Relaxed surfaces of Au2AlGa3 (C2221)

Miller indices refer to the conventional cell with roughly a = 11.6 Å, b = 6.2 Å, c = 6.2 Å. A slab's termination, or an adsorbate's site, needn't be the most stable one. Unless it was free, the lattice is the bulk crystal's, which may come from another functional.

A (311) slab (8 Al, 16 Au and 24 Ga atoms), relaxed in r2SCAN with the first 24 atoms held:
48
Lattice="8.6249 0 0 -2.0734 8.678 0 0 0 24.5315" pbc="T T F"
Ga 4.229 0.311 9.985
Ga 2.111 4.507 10.092
Ga 6.404 4.493 10.105
Au 2.073 1.928 10.456
Au 6.386 1.926 10.454
Ga -0.918 8.033 10.799
Ga 5.176 8.018 10.812
Au -0.055 5.465 11.178
Au 4.257 5.467 11.18
Al -0.074 2.9 11.53
Al 4.221 2.886 11.541
Ga 2.102 7.103 11.672
Ga 6.412 5.775 12.86
Ga 2.036 1.279 12.979
Ga 6.368 1.293 12.967
Au -0.055 7.39 13.329
Au 4.257 7.392 13.331
Ga 0.808 4.804 13.687
Ga 3.339 4.819 13.673
Au -0.11 2.253 14.054
Au 4.202 2.251 14.052
Al 2.11 8.364 14.405
Al 6.405 8.35 14.416
Ga 6.359 3.889 14.547
Ga -0.013 3.65 7.233
Ga 2.183 7.589 7.395
Ga 6.447 7.59 7.4
Au 2.146 5.021 7.598
Au 6.47 5.036 7.603
Ga 2.834 2.498 7.751
Ga 5.675 2.556 7.768
Au 6.369 0.008 8.292
Au 0.029 8.667 8.26
Ga -0.073 1.492 8.5
Al -0.01 6.124 8.608
Al 4.305 6.058 8.561
Ga -0.118 6.724 15.908
Ga 2.025 2.656 16.047
Ga 4.195 6.821 15.977
Au 4.2 4.147 16.252
Au -0.144 4.16 16.304
Ga 4.944 1.645 16.722
Ga 7.728 1.693 16.755
Al 2.056 5.295 16.919
Au 2.027 7.864 16.885
Au 6.348 7.857 16.901
Al 6.316 5.281 16.995
Ga 1.949 0.505 17.311

A (311) slab (16 Al, 32 Au and 48 Ga atoms), relaxed in r2SCAN with the first 38 atoms held:
96
Lattice="8.9223 0 0 4.0086 16.7776 0 0 0 25.7191" pbc="T T F"
Ga 6.131 0.81 11.172
Ga 8.135 9.199 11.172
Ga 1.782 1.895 11.279
Ga 2.775 6.111 11.292
Ga 3.787 10.283 11.279
Ga 4.779 14.5 11.292
Au 8.204 2.53 11.644
Au 9.205 6.725 11.642
Au 10.209 10.919 11.644
Au 11.209 15.114 11.642
Ga 5.915 4.021 11.986
Ga 6.489 6.487 12
Ga 7.92 12.41 11.986
Ga 8.493 14.876 12
Au 3.218 3.779 12.365
Au 4.222 7.973 12.367
Au 5.222 12.167 12.365
Au 6.226 16.361 12.367
Al 8.638 0.219 12.729
Al 9.649 4.393 12.717
Al 10.642 8.608 12.729
Al 11.653 12.782 12.717
Ga 4.309 1.3 12.86
Ga 6.313 9.689 12.86
Ga 4.02 5.805 14.047
Ga 6.024 14.194 14.047
Ga 7.582 2.717 14.167
Ga 8.593 6.89 14.154
Ga 9.586 11.106 14.167
Ga 10.598 15.278 14.154
Au 5.089 3.331 14.517
Au 6.093 7.525 14.519
Au 7.094 11.72 14.517
Au 8.098 15.914 14.519
Ga 1.8 0.628 14.861
Ga 2.373 3.093 14.875
Ga 3.804 9.016 14.861
Ga 4.378 11.482 14.875
Ga 5.143 16.58 7.485
Ga 3.46 12.48 8.446
Ga 1.472 4.203 8.481
Ga 5.809 5.347 8.542
Ga 6.782 9.481 8.536
Ga 4.801 1.115 8.564
Ga 7.781 13.705 8.595
Au 2.282 1.755 8.747
Au 5.271 14.306 8.75
Au 3.337 5.933 8.793
Au 4.306 10.091 8.783
Ga 10.611 10.056 8.939
Ga 8.537 1.615 9.015
Ga 10.016 7.267 8.96
Ga 11.932 15.715 9.058
Au 6.334 2.966 9.429
Au 8.317 11.311 9.448
Au 7.373 7.188 9.469
Au 9.332 15.566 9.453
Ga 8.293 4.723 9.748
Ga 10.285 13.098 9.669
Al 3.87 3.568 9.799
Al 4.833 7.776 9.773
Al 5.86 11.976 9.803
Al 6.827 16.165 9.821
Au 8.058 0.379 15.219
Au 9.053 4.56 15.25
Au 10.068 8.789 15.22
Au 11.069 12.929 15.252
Al 6.591 5.191 15.447
Al 5.607 0.984 15.453
Al 7.61 9.373 15.495
Al 8.605 13.585 15.52
Ga 2.117 6.322 15.683
Ga 4.135 14.7 15.712
Ga 8.989 2.4 16.898
Ga 5.617 7.773 17.11
Ga 6.476 11.942 17.065
Ga 7.553 16.065 17.093
Ga 4.719 3.479 17.227
Ga 10.953 10.795 17.255
Au 3.011 8.343 17.442
Au 2.082 4.142 17.458
Au 3.987 12.563 17.513
Au 4.975 16.729 17.47
Au 5.172 1.083 17.926
Au 6.237 5.419 17.92
Ga 8.831 5.554 17.94
Ga 9.336 8.279 17.925
Al 2.659 1.758 18.021
Al 3.684 5.982 17.997
Au 7.122 9.608 18.018
Au 8.072 13.768 18.039
Ga 10.662 13.81 17.959
Ga 11.333 16.473 17.953
Al 4.617 10.172 18.097
Al 5.576 14.401 18.187
Ga 8.878 11.393 18.505

A (111) slab (6 Al, 12 Au and 18 Ga atoms), relaxed in r2SCAN with the first 12 atoms held:
36
Lattice="6.549 0 0 -2.8761 8.1312 0 0 0 25.345" pbc="T T F"
Ga 2.96 1.125 11.151
Ga 1.509 5.206 11.169
Ga -0.733 2.144 11.34
Au 3.514 3.618 11.665
Au 2.079 7.684 11.666
Au 0.956 0.455 12.674
Au -0.485 4.52 12.673
Ga 3.791 6.004 13.01
Al 1.522 2.933 13.172
Al 0.072 7.013 13.188
Ga 5.202 0.615 14.175
Ga 4.351 2.999 14.194
Ga 4.372 1.642 7.258
Ga 2.899 5.68 7.283
Ga -0.937 6.636 7.63
Au 6.292 0.032 7.721
Au 4.833 4.078 7.78
Au 2.336 0.903 8.606
Au 0.862 5.006 8.654
Ga 0.129 2.43 8.857
Al 2.796 3.364 9.152
Al 1.439 7.479 9.156
Ga -1.385 5.174 10.233
Ga -2.201 7.562 10.214
Ga 1.584 0.582 15.244
Ga 0.04 4.691 15.251
Ga 2.856 5.627 15.285
Au 0.732 7.152 15.607
Au 2.11 3.066 15.728
Au 3.236 8.026 16.718
Al -0.112 2.386 16.757
Au 4.554 4.105 16.885
Al -1.247 6.546 17.237
Ga 3.828 1.514 17.291
Ga 2.747 5.659 18.05
Ga 0.901 7.354 18.465

A (201) slab (6 Al, 12 Au and 18 Ga atoms), relaxed in r2SCAN with the first 12 atoms held:
36
Lattice="6.1376 0 0 -3.0688 8.3779 0 0 0 25.5556" pbc="T T F"
Ga 3.977 1.209 11.294
Au 3.069 3.768 11.724
Al -1.522 5.866 11.721
Ga 1.548 5.866 11.721
Au 3.069 7.964 11.717
Ga 0.908 2.146 12.147
Ga -0.908 3.421 13.365
Au 3.069 1.775 13.812
Au 0 5.962 13.814
Ga -1.548 8.057 13.813
Al 1.522 8.057 13.813
Ga 2.161 4.316 14.261
Ga 1.472 5.733 7.134
Ga 1.455 1.53 7.347
Au 2.994 3.668 7.521
Au -0.006 7.867 7.538
Al 4.512 1.575 7.63
Ga -1.97 6.104 7.844
Ga 2.262 7.459 9.119
Au 0.019 1.606 9.638
Al 1.507 3.7 9.629
Ga 4.597 3.712 9.579
Au 0.017 5.787 9.665
Ga -0.909 8.342 10.033
Ga 3.985 5.582 15.493
Ga 4.624 1.828 15.913
Au 0.019 3.916 15.869
Au 3.041 8.129 15.879
Al 1.544 1.833 15.957
Ga 0.829 6.418 16.407
Ga -1.12 7.763 17.642
Au 3.073 1.855 18.019
Al 4.585 3.974 17.965
Au 3.042 5.996 17.99
Ga 1.426 3.909 18.2
Ga 1.545 8.148 18.412

A (110) slab (4 Al, 8 Au and 12 Ga atoms), relaxed in r2SCAN:
24
Lattice="6.0596 0 0 0 6.549 0 0 0 23.9428" pbc="T T F"
Ga 1.93 6.277 7.309
Au 0.119 4.45 7.442
Ga 4.358 2.633 7.673
Al 1.718 2.57 7.815
Ga 4.056 5.606 8.475
Au 5.991 0.818 8.623
Au 3.022 3.533 9.928
Ga 0.933 5.192 9.951
Ga 1.549 1.5 10.579
Al 4.499 1.499 10.572
Ga 5.131 4.329 11.368
Au 3.043 6.062 11.371
Au 0.013 2.08 12.572
Ga 2.101 3.814 12.575
Al 1.469 0.094 13.371
Ga 4.579 0.094 13.364
Ga 3.963 2.951 13.992
Au 6.052 4.61 14.015
Au 2.962 0.775 15.32
Ga 1.026 2.537 15.467
Al 4.748 5.573 16.128
Ga 1.328 5.51 16.269
Au 3.149 3.692 16.5
Ga 4.959 1.866 16.633

A (210) slab (10 Al, 20 Au and 30 Ga atoms), relaxed in r2SCAN:
60
Lattice="6.0596 0 0 0 16.8691 0 0 0 23.5217" pbc="T T F"
Ga 4.506 6.925 7.204
Ga 4.584 15.347 7.187
Ga 1.415 2.673 7.324
Ga 4.336 11.144 7.299
Au 3.06 4.724 7.532
Au 5.982 9.064 7.53
Au 6.02 13.166 7.545
Au 3.05 0.577 7.557
Al 4.597 2.678 7.563
Al 1.534 11.148 7.574
Ga 1.108 6.543 7.911
Ga 1.913 14.982 7.957
Ga 5.257 5.178 9.187
Ga 3.852 13.608 9.222
Ga 1.589 9.012 9.525
Al 1.47 0.575 9.584
Al 4.541 9.008 9.626
Ga 4.569 0.581 9.652
Au 0.02 2.688 9.722
Au 3.076 6.893 9.702
Au 6.008 15.341 9.734
Au 3.085 11.112 9.758
Ga 2.077 4.366 9.994
Ga 1.021 12.849 9.994
Ga 5.302 11.516 11.196
Ga 3.841 3.103 11.275
Au 0.097 8.961 11.649
Au 2.971 0.526 11.691
Al 1.467 6.773 11.712
Ga 1.578 15.215 11.747
Au 6.001 4.679 11.831
Ga 4.608 6.859 11.774
Al 4.497 15.302 11.81
Au 3.127 13.114 11.872
Ga 0.811 2.103 12.247
Ga 2.272 10.559 12.326
Ga 5.106 0.84 13.528
Ga 4.05 9.226 13.528
Au 3.05 2.518 13.799
Au 2.978 6.734 13.788
Au 0.056 10.963 13.763
Au 0.046 15.182 13.819
Ga 1.54 4.624 13.87
Al 4.5 4.631 13.938
Al 1.512 13.067 13.896
Ga 4.619 13.063 13.996
Ga 2.227 0.027 14.335
Ga 0.822 8.467 14.3
Ga 4.943 7.093 15.565
Ga 4.137 15.532 15.611
Al 4.564 10.927 15.947
Au 0.031 0.482 15.99
Al 1.567 2.528 15.959
Au 0.02 4.629 15.964
Au 2.99 8.909 15.976
Au 2.952 13.011 15.991
Ga 4.445 2.533 16.198
Ga 1.306 10.931 16.223
Ga 1.554 6.728 16.334
Ga 1.477 15.15 16.317

A (310) slab (8 Al, 16 Au and 24 Ga atoms), relaxed in r2SCAN:
48
Lattice="6.0596 0 0 0 10.8734 0 0 0 26.59" pbc="T T F"
Ga 1.266 7.505 7.299
Au 2.922 5.497 7.379
Ga 2.463 2.853 7.52
Al 4.601 7.436 7.553
Ga 4.222 0.869 7.969
Au 2.967 9.381 7.955
Ga 0.964 0.112 8.533
Au 0.1 2.58 8.717
Ga 4.645 4.705 9.072
Al 1.347 4.841 9.26
Ga 5.167 9.502 9.584
Au 5.983 6.907 9.705
Ga 2.063 8.483 10.321
Au 3.03 0.166 10.478
Al 4.551 2.244 10.767
Ga 1.568 2.24 10.894
Au 3.055 4.346 11.148
Ga 3.805 6.947 11.346
Ga 0.893 5.852 12.022
Au 5.983 8.469 12.09
Al 1.452 10.521 12.466
Ga 4.533 10.568 12.511
Au 6.041 1.783 12.87
Ga 5.155 4.324 12.894
Ga 2.125 3.273 13.696
Au 3.011 5.813 13.72
Ga 1.503 7.902 14.079
Al 4.482 7.949 14.124
Au 2.953 10 14.5
Ga 3.923 1.745 14.568
Ga 0.775 0.65 15.244
Au 0.025 3.251 15.442
Ga 4.598 5.356 15.696
Al 1.521 5.352 15.823
Au 0.001 7.43 16.113
Ga 5.093 9.987 16.269
Au 2.953 0.69 16.885
Ga 2.137 8.968 17.006
Al 4.377 2.755 17.33
Ga 1.615 2.892 17.518
Au 3.129 5.016 17.873
Ga 3.994 7.485 18.057
Ga 1.193 6.728 18.622
Au 5.997 9.089 18.635
Al 1.571 0.161 19.037
Ga 5.493 4.743 19.07
Au 5.952 2.099 19.211
Ga 4.296 0.091 19.291
